Relaxed structures from a DFT study of the etch step *In + *OH + HF(g) → *In-F + H2O(g) (HF turning OH into H2O, with its F going to In; once the site has reacted with 1 HF) on bare amorphous InGaZnO4

They can include metastable forms and reference structures, such as a clean host or a free molecule. Learned potentials proposed many of the starting structures, and made any amorphous part.

A slab (FGa12H7In12O51Zn12), relaxed in r2SCAN+rVV10 with the first 49 atoms held:
95
Lattice="10.829 0 0 0.3179 10.7511 0 0 0 25" pbc="T T F"
H 6.159 1.301 6.038
H 9.985 6.903 6
O 6.706 1.677 6.732
H 1.831 8.44 6.737
O 10.09 6.826 6.95
O 8.868 9.608 7.05
H 6.772 5.285 7.134
O 2.513 8.651 7.381
H 3.297 10.146 7.561
Zn 3.717 7.121 7.902
Zn 6.086 3.032 8.03
O 6.423 4.947 7.963
O 2.601 5.678 8.016
In 7.698 0.346 8.124
Zn 0.766 6.134 8.088
Ga 9.493 8.29 8.071
O 3.888 10.652 8.162
O 5.386 7.717 8.442
O 4.489 2.702 9.114
O 0.259 7.92 9.051
O 1.716 3.176 9.243
Zn 1.709 9.127 9.236
Ga 4.83 9.322 9.173
O 7.258 2.042 9.269
In 2.622 1.39 9.402
H 9.552 5.044 9.396
O 10.501 5.272 9.447
O 6.345 10.305 9.376
O 8.415 7.617 9.45
In 3.377 4.463 9.578
In 6.727 6.307 9.645
O 9.246 10.389 9.787
O 0.994 0.127 9.881
O 3.435 8.629 10.243
In 5.629 1.426 10.6
O 8.09 4.944 10.619
O 4.987 5.459 10.582
Ga 10.218 0.599 10.681
O 9.913 2.411 10.734
Zn 8.079 2.971 10.749
In 10.23 7.105 10.838
In 7.68 9.351 10.783
In 0.573 3.853 10.89
O 3.678 0.929 11.12
O 2.184 5.177 11.183
Zn 4.381 7.154 11.381
O 6.287 7.765 11.385
O 6.467 2.804 11.964
Zn 2.419 8.977 11.968
O 6.572 0.068 12.003
O 0.621 8.398 11.995
O 1.51 2.422 12.217
O 10.423 5.525 12.204
O 8.841 8.301 12.175
Zn 5.712 4.557 12.269
Ga 8.691 5 12.413
O 9.969 0.274 12.535
Ga 2.89 1.229 12.848
O 3.263 7.293 12.931
Ga 7.151 7.514 13.113
Ga 10.237 9.231 13.096
In 2.442 5.368 13.215
O 7.162 5.66 13.17
O 9.007 3.393 13.278
O 3.006 10.169 13.314
In 10.69 2.079 13.485
O 4.321 4.572 13.612
In 6.384 1.156 13.675
O 4.364 1.689 13.924
O 5.885 8.406 14.265
Zn 3.971 8.544 14.296
O 8.451 7.775 14.532
O 1.556 1.47 14.57
O 1.261 4.492 14.7
Ga 4.717 3.297 14.87
O 10.742 9.572 14.881
O 6.568 2.859 14.975
Ga 8.304 3.351 15.01
Zn 2.014 10.431 15.184
O 7.598 10.63 15.19
Zn 9.147 0.171 15.404
O 9.554 2.012 15.412
Ga 7.174 8.873 15.523
O 2.626 8.694 15.682
O 8.943 4.899 15.818
Zn 0.937 8.037 15.794
Ga 10.838 4.975 15.907
Ga 8.722 6.786 16.078
In 2.041 2.614 16.217
O 3.844 3.401 16.419
O 10.603 6.741 16.383
O 7.593 7.868 16.994
F 1.662 0.755 17.07
O 0.491 3.707 17.212
H 10.582 3.114 17.408

A slab (FGa12H7In12O51Zn12), relaxed in r2SCAN+rVV10 with the first 49 atoms held:
95
Lattice="10.829 0 0 0.3179 10.7511 0 0 0 25" pbc="T T F"
H 6.159 1.301 6.038
H 9.985 6.903 6
O 6.706 1.677 6.732
H 1.831 8.44 6.737
O 10.09 6.826 6.95
O 8.868 9.608 7.05
H 6.772 5.285 7.134
O 2.513 8.651 7.381
H 3.297 10.146 7.561
Zn 3.717 7.121 7.902
Zn 6.086 3.032 8.03
O 6.423 4.947 7.963
O 2.601 5.678 8.016
In 7.698 0.346 8.124
Zn 0.766 6.134 8.088
Ga 9.493 8.29 8.071
O 3.888 10.652 8.162
O 5.386 7.717 8.442
O 4.489 2.702 9.114
O 0.259 7.92 9.051
O 1.716 3.176 9.243
Zn 1.709 9.127 9.236
Ga 4.83 9.322 9.173
O 7.258 2.042 9.269
In 2.622 1.39 9.402
H 9.552 5.044 9.396
O 10.501 5.272 9.447
O 6.345 10.305 9.376
O 8.415 7.617 9.45
In 3.377 4.463 9.578
In 6.727 6.307 9.645
O 9.246 10.389 9.787
O 0.994 0.127 9.881
O 3.435 8.629 10.243
In 5.629 1.426 10.6
O 8.09 4.944 10.619
O 4.987 5.459 10.582
Ga 10.218 0.599 10.681
O 9.913 2.411 10.734
Zn 8.079 2.971 10.749
In 10.23 7.105 10.838
In 7.68 9.351 10.783
In 0.573 3.853 10.89
O 3.678 0.929 11.12
O 2.184 5.177 11.183
Zn 4.381 7.154 11.381
O 6.287 7.765 11.385
O 6.467 2.804 11.964
Zn 2.419 8.977 11.968
O 6.573 0.069 12.001
O 0.625 8.394 11.994
O 1.506 2.409 12.243
Zn 5.72 4.574 12.243
O 10.43 5.519 12.196
O 8.844 8.294 12.166
Ga 8.7 4.991 12.422
O 9.961 0.266 12.523
Ga 2.892 1.228 12.832
O 3.249 7.291 12.92
Ga 7.153 7.508 13.111
Ga 10.236 9.226 13.094
In 2.368 5.393 13.224
O 7.158 5.652 13.162
O 9 3.383 13.28
O 3.018 10.182 13.316
In 10.681 2.047 13.504
O 4.298 4.607 13.603
In 6.434 1.142 13.681
O 4.385 1.678 13.909
O 5.871 8.39 14.253
Zn 3.968 8.501 14.298
O 8.431 7.78 14.523
O 1.537 1.481 14.646
Ga 4.781 3.296 14.731
O 1.267 4.542 14.746
O 10.703 9.561 14.871
O 6.59 2.862 14.999
Ga 8.357 3.371 15.044
O 7.552 10.618 15.22
Zn 2.247 10.488 15.261
Zn 9.112 0.13 15.413
O 9.531 1.96 15.373
Ga 7.147 8.846 15.528
O 2.647 8.695 15.692
O 8.98 4.915 15.831
Zn 0.918 8.099 15.765
Ga 10.909 5.001 16.12
Ga 8.738 6.783 16.067
In 1.821 2.69 16.288
O 3.886 3.357 16.363
O 10.597 6.809 16.394
F 2.361 0.819 17.032
H 4.362 2.867 17.045
O 7.57 7.837 16.985
O 0.637 3.858 17.372

A slab (FGa12H7In12O51Zn12), relaxed in r2SCAN+rVV10 with the first 49 atoms held:
95
Lattice="10.829 0 0 0.3179 10.7511 0 0 0 27.5" pbc="T T F"
H 6.159 1.301 6.038
H 9.985 6.903 6
O 6.706 1.677 6.732
H 1.831 8.44 6.737
O 10.09 6.826 6.95
O 8.868 9.608 7.05
H 6.772 5.285 7.134
O 2.513 8.651 7.381
H 3.297 10.146 7.561
Zn 3.717 7.121 7.902
Zn 6.086 3.032 8.03
O 6.423 4.947 7.963
O 2.601 5.678 8.016
In 7.698 0.346 8.124
Zn 0.766 6.134 8.088
Ga 9.493 8.29 8.071
O 3.888 10.652 8.162
O 5.386 7.717 8.442
O 4.489 2.702 9.114
O 0.259 7.92 9.051
O 1.716 3.176 9.243
Zn 1.709 9.127 9.236
Ga 4.83 9.322 9.173
O 7.258 2.042 9.269
In 2.622 1.39 9.402
H 9.552 5.044 9.396
O 10.501 5.272 9.447
O 6.345 10.305 9.376
O 8.415 7.617 9.45
In 3.377 4.463 9.578
In 6.727 6.307 9.645
O 9.246 10.389 9.787
O 0.994 0.127 9.881
O 3.435 8.629 10.243
In 5.629 1.426 10.6
O 8.09 4.944 10.619
O 4.987 5.459 10.582
Ga 10.218 0.599 10.681
O 9.913 2.411 10.734
Zn 8.079 2.971 10.749
In 10.23 7.105 10.838
In 7.68 9.351 10.783
In 0.573 3.853 10.89
O 3.678 0.929 11.12
O 2.184 5.177 11.183
Zn 4.381 7.154 11.381
O 6.287 7.765 11.385
O 6.467 2.804 11.964
Zn 2.419 8.977 11.968
O 6.574 0.069 12.003
O 0.621 8.398 11.996
O 1.509 2.424 12.22
O 10.422 5.525 12.204
O 8.841 8.3 12.176
Zn 5.712 4.558 12.27
Ga 8.691 4.999 12.412
O 9.967 0.275 12.534
Ga 2.889 1.23 12.847
O 3.26 7.293 12.931
Ga 7.15 7.513 13.114
Ga 10.236 9.233 13.095
In 2.441 5.368 13.216
O 7.162 5.659 13.17
O 9.007 3.392 13.28
O 3.002 10.172 13.314
In 10.688 2.077 13.487
O 4.32 4.573 13.612
In 6.383 1.159 13.673
O 4.363 1.691 13.922
O 5.881 8.405 14.264
Zn 3.967 8.542 14.298
O 8.446 7.776 14.532
O 1.553 1.472 14.573
O 1.262 4.497 14.705
Ga 4.716 3.298 14.87
O 10.734 9.573 14.881
O 6.567 2.861 14.974
Ga 8.303 3.352 15.011
Zn 2.018 10.435 15.189
O 7.59 10.63 15.192
Zn 9.138 0.169 15.406
O 9.55 2.01 15.415
Ga 7.167 8.871 15.523
O 2.62 8.696 15.683
O 8.941 4.899 15.82
Zn 0.928 8.043 15.793
Ga 10.837 4.978 15.909
Ga 8.717 6.787 16.078
In 2.039 2.621 16.217
O 3.846 3.401 16.42
O 10.598 6.744 16.385
O 7.59 7.87 16.995
F 1.669 0.761 17.074
O 0.488 3.71 17.214
H 10.582 3.114 17.407

A slab (F2Ga12H8In12O51Zn12), relaxed in r2SCAN+rVV10 with the first 49 atoms held:
97
Lattice="10.829 0 0 0.3179 10.7511 0 0 0 27.5" pbc="T T F"
H 6.159 1.301 6.038
H 9.985 6.903 6
O 6.706 1.677 6.732
H 1.831 8.44 6.737
O 10.09 6.826 6.95
O 8.868 9.608 7.05
H 6.772 5.285 7.134
O 2.513 8.651 7.381
H 3.297 10.146 7.561
Zn 3.717 7.121 7.902
Zn 6.086 3.032 8.03
O 6.423 4.947 7.963
O 2.601 5.678 8.016
In 7.698 0.346 8.124
Zn 0.766 6.134 8.088
Ga 9.493 8.29 8.071
O 3.888 10.652 8.162
O 5.386 7.717 8.442
O 4.489 2.702 9.114
O 0.259 7.92 9.051
O 1.716 3.176 9.243
Zn 1.709 9.127 9.236
Ga 4.83 9.322 9.173
O 7.258 2.042 9.269
In 2.622 1.39 9.402
H 9.552 5.044 9.396
O 10.501 5.272 9.447
O 6.345 10.305 9.376
O 8.415 7.617 9.45
In 3.377 4.463 9.578
In 6.727 6.307 9.645
O 9.246 10.389 9.787
O 0.994 0.127 9.881
O 3.435 8.629 10.243
In 5.629 1.426 10.6
O 8.09 4.944 10.619
O 4.987 5.459 10.582
Ga 10.218 0.599 10.681
O 9.913 2.411 10.734
Zn 8.079 2.971 10.749
In 10.23 7.105 10.838
In 7.68 9.351 10.783
In 0.573 3.853 10.89
O 3.678 0.929 11.12
O 2.184 5.177 11.183
Zn 4.381 7.154 11.381
O 6.287 7.765 11.385
O 6.467 2.804 11.964
Zn 2.419 8.977 11.968
O 6.566 0.067 12.004
O 0.617 8.403 11.994
O 10.417 5.522 12.196
O 8.838 8.304 12.179
O 1.503 2.416 12.258
Zn 5.704 4.555 12.274
Ga 8.689 4.994 12.415
O 9.983 0.29 12.547
Ga 2.889 1.237 12.832
O 3.26 7.309 12.921
Ga 7.146 7.513 13.115
Ga 10.232 9.244 13.089
In 2.424 5.393 13.214
O 7.158 5.658 13.167
O 9.003 3.386 13.289
O 2.957 10.195 13.313
In 10.699 2.098 13.544
O 4.3 4.577 13.602
In 6.368 1.16 13.673
O 4.344 1.681 13.917
O 5.864 8.404 14.26
Zn 3.957 8.53 14.309
O 8.428 7.782 14.54
O 1.512 1.493 14.701
O 1.219 4.555 14.657
Ga 4.662 3.293 14.858
O 10.72 9.57 14.885
O 6.522 2.867 14.963
Ga 8.251 3.366 15.004
Zn 1.943 10.399 15.113
O 7.565 10.632 15.192
Zn 9.113 0.161 15.409
O 9.483 2.014 15.45
Ga 7.146 8.873 15.524
O 2.588 8.678 15.656
O 8.9 4.918 15.78
Zn 0.908 8.008 15.811
Ga 10.805 4.97 15.879
Ga 8.691 6.788 16.089
In 2.04 2.544 16.412
O 3.821 3.393 16.419
O 10.571 6.726 16.416
H 10.411 2.91 16.884
O 7.561 7.874 16.999
O 0.295 3.555 17.08
F 1.575 0.559 17.154
H 2.03 1.252 18.477
F 2.324 2.113 18.784

A slab (F2Ga12H8In12O51Zn12), relaxed in r2SCAN+rVV10 with the first 49 atoms held:
97
Lattice="10.829 0 0 0.3179 10.7511 0 0 0 27.5" pbc="T T F"
H 6.159 1.301 6.038
H 9.985 6.903 6
O 6.706 1.677 6.732
H 1.831 8.44 6.737
O 10.09 6.826 6.95
O 8.868 9.608 7.05
H 6.772 5.285 7.134
O 2.513 8.651 7.381
H 3.297 10.146 7.561
Zn 3.717 7.121 7.902
Zn 6.086 3.032 8.03
O 6.423 4.947 7.963
O 2.601 5.678 8.016
In 7.698 0.346 8.124
Zn 0.766 6.134 8.088
Ga 9.493 8.29 8.071
O 3.888 10.652 8.162
O 5.386 7.717 8.442
O 4.489 2.702 9.114
O 0.259 7.92 9.051
O 1.716 3.176 9.243
Zn 1.709 9.127 9.236
Ga 4.83 9.322 9.173
O 7.258 2.042 9.269
In 2.622 1.39 9.402
H 9.552 5.044 9.396
O 10.501 5.272 9.447
O 6.345 10.305 9.376
O 8.415 7.617 9.45
In 3.377 4.463 9.578
In 6.727 6.307 9.645
O 9.246 10.389 9.787
O 0.994 0.127 9.881
O 3.435 8.629 10.243
In 5.629 1.426 10.6
O 8.09 4.944 10.619
O 4.987 5.459 10.582
Ga 10.218 0.599 10.681
O 9.913 2.411 10.734
Zn 8.079 2.971 10.749
In 10.23 7.105 10.838
In 7.68 9.351 10.783
In 0.573 3.853 10.89
O 3.678 0.929 11.12
O 2.184 5.177 11.183
Zn 4.381 7.154 11.381
O 6.287 7.765 11.385
O 6.467 2.804 11.964
Zn 2.419 8.977 11.968
O 6.564 0.067 12.004
O 0.619 8.394 12.006
O 1.501 2.409 12.212
O 10.421 5.519 12.204
O 8.839 8.298 12.176
Zn 5.716 4.559 12.263
Ga 8.691 4.996 12.415
O 9.958 0.269 12.534
Ga 2.881 1.232 12.839
O 3.266 7.307 12.928
Ga 7.157 7.515 13.119
Ga 10.23 9.226 13.108
In 2.449 5.389 13.209
O 7.163 5.66 13.166
O 8.995 3.37 13.268
O 2.995 10.179 13.315
In 10.675 2.07 13.475
O 4.324 4.587 13.603
In 6.359 1.154 13.676
O 4.339 1.701 13.933
O 5.885 8.412 14.262
Zn 3.975 8.55 14.299
O 8.45 7.787 14.543
O 1.514 1.479 14.587
O 1.281 4.509 14.684
Ga 4.704 3.317 14.866
O 10.736 9.586 14.891
O 6.544 2.861 14.971
Ga 8.27 3.368 14.994
Zn 2.021 10.438 15.191
O 7.585 10.642 15.186
Zn 9.131 0.171 15.416
O 9.52 2.029 15.448
Ga 7.17 8.879 15.524
O 8.928 4.94 15.705
O 2.628 8.696 15.677
Ga 10.815 4.984 15.837
Zn 0.94 8.041 15.793
Ga 8.722 6.799 16.109
In 2.055 2.617 16.221
O 3.834 3.445 16.418
O 10.612 6.735 16.359
H 10.437 2.857 16.733
O 0.276 3.525 17.045
O 7.59 7.891 17.003
F 1.762 0.743 17.064
H 10.231 4.337 18.376
F 9.635 4.996 18.679

A slab (F2Ga12H8In12O51Zn12), relaxed in r2SCAN+rVV10 with the first 49 atoms held:
97
Lattice="10.829 0 0 0.3179 10.7511 0 0 0 27.5" pbc="T T F"
H 6.159 1.301 6.038
H 9.985 6.903 6
O 6.706 1.677 6.732
H 1.831 8.44 6.737
O 10.09 6.826 6.95
O 8.868 9.608 7.05
H 6.772 5.285 7.134
O 2.513 8.651 7.381
H 3.297 10.146 7.561
Zn 3.717 7.121 7.902
Zn 6.086 3.032 8.03
O 6.423 4.947 7.963
O 2.601 5.678 8.016
In 7.698 0.346 8.124
Zn 0.766 6.134 8.088
Ga 9.493 8.29 8.071
O 3.888 10.652 8.162
O 5.386 7.717 8.442
O 4.489 2.702 9.114
O 0.259 7.92 9.051
O 1.716 3.176 9.243
Zn 1.709 9.127 9.236
Ga 4.83 9.322 9.173
O 7.258 2.042 9.269
In 2.622 1.39 9.402
H 9.552 5.044 9.396
O 10.501 5.272 9.447
O 6.345 10.305 9.376
O 8.415 7.617 9.45
In 3.377 4.463 9.578
In 6.727 6.307 9.645
O 9.246 10.389 9.787
O 0.994 0.127 9.881
O 3.435 8.629 10.243
In 5.629 1.426 10.6
O 8.09 4.944 10.619
O 4.987 5.459 10.582
Ga 10.218 0.599 10.681
O 9.913 2.411 10.734
Zn 8.079 2.971 10.749
In 10.23 7.105 10.838
In 7.68 9.351 10.783
In 0.573 3.853 10.89
O 3.678 0.929 11.12
O 2.184 5.177 11.183
Zn 4.381 7.154 11.381
O 6.287 7.765 11.385
O 6.467 2.804 11.964
Zn 2.419 8.977 11.968
O 6.566 0.067 12.004
O 0.618 8.403 11.993
O 1.507 2.408 12.238
O 10.412 5.522 12.194
O 8.838 8.307 12.182
Zn 5.702 4.555 12.272
Ga 8.688 4.991 12.414
O 9.983 0.293 12.549
Ga 2.883 1.229 12.838
O 3.263 7.308 12.917
Ga 7.151 7.51 13.114
Ga 10.236 9.246 13.09
In 2.427 5.397 13.211
O 7.158 5.654 13.168
O 9.001 3.38 13.292
O 2.974 10.183 13.318
In 10.708 2.108 13.533
O 4.302 4.581 13.608
In 6.363 1.155 13.675
O 4.34 1.681 13.925
O 5.876 8.403 14.262
Zn 3.967 8.525 14.303
O 8.438 7.77 14.542
O 1.19 4.542 14.609
O 1.517 1.483 14.67
Ga 4.661 3.295 14.859
O 10.723 9.562 14.888
O 6.52 2.86 14.969
Ga 8.246 3.364 15.002
Zn 1.963 10.387 15.14
O 7.578 10.629 15.187
Zn 9.126 0.16 15.406
O 9.489 2.019 15.466
Ga 7.161 8.869 15.524
O 2.593 8.64 15.643
O 8.901 4.911 15.781
Zn 0.908 7.993 15.802
Ga 10.809 4.955 15.853
Ga 8.701 6.78 16.091
In 2.099 2.432 16.428
O 3.819 3.395 16.424
O 10.582 6.703 16.423
H 10.402 2.834 16.709
O 0.263 3.482 17.021
O 7.578 7.874 17.002
F 1.696 0.527 17.098
H 1.056 3.26 18.569
F 1.902 2.919 18.822

A slab (F2Ga12H6In12O50Zn12), relaxed in r2SCAN+rVV10 with the first 49 atoms held:
94
Lattice="10.829 0 0 0.3179 10.7511 0 0 0 27.5" pbc="T T F"
H 6.16 1.3 6.04
H 9.98 6.9 6
O 6.71 1.68 6.73
H 1.83 8.44 6.74
O 10.09 6.83 6.95
O 8.87 9.61 7.05
H 6.77 5.29 7.13
O 2.51 8.65 7.38
H 3.3 10.15 7.56
Zn 3.72 7.12 7.9
Zn 6.09 3.03 8.03
O 6.42 4.95 7.96
O 2.6 5.68 8.02
In 7.7 0.35 8.12
Zn 0.77 6.13 8.09
Ga 9.49 8.29 8.07
O 3.89 10.65 8.16
O 5.39 7.72 8.44
O 0.26 7.92 9.05
O 4.49 2.7 9.11
O 1.72 3.18 9.24
Zn 1.71 9.13 9.24
Ga 4.83 9.32 9.17
O 7.26 2.04 9.27
In 2.62 1.39 9.4
H 9.55 5.04 9.4
O 10.5 5.27 9.45
O 8.42 7.62 9.45
O 6.35 10.31 9.38
In 3.38 4.46 9.58
In 6.73 6.31 9.65
O 9.25 10.39 9.79
O 0.99 0.13 9.88
O 3.44 8.63 10.24
In 5.63 1.43 10.6
O 8.09 4.94 10.62
O 4.99 5.46 10.58
Ga 10.22 0.6 10.68
O 9.91 2.41 10.73
Zn 8.08 2.97 10.75
In 10.23 7.1 10.84
In 7.68 9.35 10.78
In 0.57 3.85 10.89
O 3.68 0.93 11.12
O 2.18 5.18 11.18
Zn 4.38 7.15 11.38
O 6.29 7.77 11.38
O 6.47 2.8 11.96
Zn 2.42 8.98 11.97
O 6.575 0.068 12.004
O 0.626 8.392 11.998
O 1.516 2.422 12.21
O 10.422 5.524 12.209
O 8.842 8.301 12.177
Zn 5.719 4.554 12.266
Ga 8.689 5 12.415
O 9.978 0.271 12.53
Ga 2.897 1.228 12.849
O 3.264 7.285 12.935
Ga 7.156 7.518 13.112
Ga 10.24 9.231 13.095
In 2.449 5.353 13.209
O 7.158 5.665 13.166
O 9.001 3.394 13.274
O 3.02 10.166 13.312
In 10.691 2.08 13.472
O 4.325 4.563 13.607
In 6.395 1.153 13.678
O 4.372 1.686 13.93
O 5.891 8.407 14.265
Zn 3.978 8.54 14.295
O 8.455 7.769 14.534
O 1.564 1.464 14.557
O 1.24 4.438 14.675
Ga 4.728 3.295 14.873
O 10.749 9.57 14.88
O 6.578 2.859 14.98
Ga 8.321 3.337 15.02
Zn 2.028 10.434 15.185
O 7.609 10.628 15.193
Zn 9.158 0.17 15.417
O 9.578 2.003 15.376
Ga 7.181 8.871 15.524
O 2.638 8.702 15.688
O 8.964 4.895 15.814
Zn 0.944 8.053 15.797
Ga 10.842 4.997 15.864
Ga 8.725 6.784 16.082
In 2.036 2.621 16.192
O 3.827 3.431 16.406
O 10.613 6.747 16.372
O 7.597 7.865 16.996
F 1.677 0.787 17.065
F 0.574 3.828 17.195

A slab (F2Ga12H6In12O50Zn12), relaxed in r2SCAN+rVV10 with the first 49 atoms held:
94
Lattice="10.829 0 0 0.3179 10.7511 0 0 0 27.5" pbc="T T F"
H 6.159 1.301 6.038
H 9.985 6.903 6
O 6.706 1.677 6.732
H 1.831 8.44 6.737
O 10.09 6.826 6.95
O 8.868 9.608 7.05
H 6.772 5.285 7.134
O 2.513 8.651 7.381
H 3.297 10.146 7.561
Zn 3.717 7.121 7.902
Zn 6.086 3.032 8.03
O 6.423 4.947 7.963
O 2.601 5.678 8.016
In 7.698 0.346 8.124
Zn 0.766 6.134 8.088
Ga 9.493 8.29 8.071
O 3.888 10.652 8.162
O 5.386 7.717 8.442
O 4.489 2.702 9.114
O 0.259 7.92 9.051
O 1.716 3.176 9.243
Zn 1.709 9.127 9.236
Ga 4.83 9.322 9.173
O 7.258 2.042 9.269
In 2.622 1.39 9.402
H 9.552 5.044 9.396
O 10.501 5.272 9.447
O 6.345 10.305 9.376
O 8.415 7.617 9.45
In 3.377 4.463 9.578
In 6.727 6.307 9.645
O 9.246 10.389 9.787
O 0.994 0.127 9.881
O 3.435 8.629 10.243
In 5.629 1.426 10.6
O 8.09 4.944 10.619
O 4.987 5.459 10.582
Ga 10.218 0.599 10.681
O 9.913 2.411 10.734
Zn 8.079 2.971 10.749
In 10.23 7.105 10.838
In 7.68 9.351 10.783
In 0.573 3.853 10.89
O 3.678 0.929 11.12
O 2.184 5.177 11.183
Zn 4.381 7.154 11.381
O 6.287 7.765 11.385
O 6.467 2.804 11.964
Zn 2.419 8.977 11.968
O 6.574 0.07 12.003
O 0.623 8.395 11.996
O 1.516 2.423 12.213
O 10.423 5.527 12.206
O 8.841 8.302 12.177
Zn 5.717 4.558 12.267
Ga 8.689 5.003 12.414
O 9.972 0.27 12.53
Ga 2.895 1.229 12.849
O 3.261 7.285 12.935
Ga 7.153 7.517 13.114
Ga 10.239 9.231 13.097
In 2.45 5.354 13.213
O 7.159 5.664 13.169
O 9.001 3.398 13.274
O 3.015 10.166 13.313
In 10.688 2.08 13.471
O 4.326 4.567 13.611
In 6.391 1.158 13.677
O 4.368 1.689 13.931
O 5.888 8.407 14.267
Zn 3.975 8.539 14.297
O 8.453 7.771 14.535
O 1.557 1.464 14.56
O 1.24 4.441 14.679
Ga 4.727 3.298 14.876
O 10.745 9.571 14.881
O 6.577 2.861 14.981
Ga 8.32 3.34 15.018
Zn 2.037 10.436 15.188
O 7.604 10.63 15.191
Zn 9.154 0.171 15.415
O 9.573 2.003 15.374
Ga 7.178 8.873 15.525
O 2.637 8.7 15.689
O 8.963 4.897 15.814
Zn 0.94 8.057 15.797
Ga 10.84 5 15.867
Ga 8.723 6.786 16.083
In 2.035 2.624 16.192
O 3.826 3.435 16.408
O 10.611 6.749 16.375
O 7.594 7.867 16.997
F 1.702 0.786 17.067
F 0.571 3.827 17.196
